Relaxed surfaces of Mn2Ga3 (I4/mmm)

Miller indices refer to the conventional cell with roughly a = 2.8 Å, c = 18.8 Å. A slab's termination, or an adsorbate's site, needn't be the most stable one. Unless it was free, the lattice is the bulk crystal's, which may come from another functional.

A (001) slab (6 Ga and 4 Mn atoms, net moment 0.1 μB), relaxed in r2SCAN with the first 4 atoms held:
10
Lattice="2.7862 0 0 0 2.7862 0 0 0 30.8353" pbc="T T F"
Mn 1.393 1.393 12.529
Ga 0 0 14.331
Ga 1.393 1.393 16.504
Mn 0 0 18.306
Ga 0 0 7.093
Mn 1.393 1.393 8.902
Ga 0 0 10.709
Ga 1.393 1.393 20.126
Mn 0 0 21.934
Ga 1.393 1.393 23.742
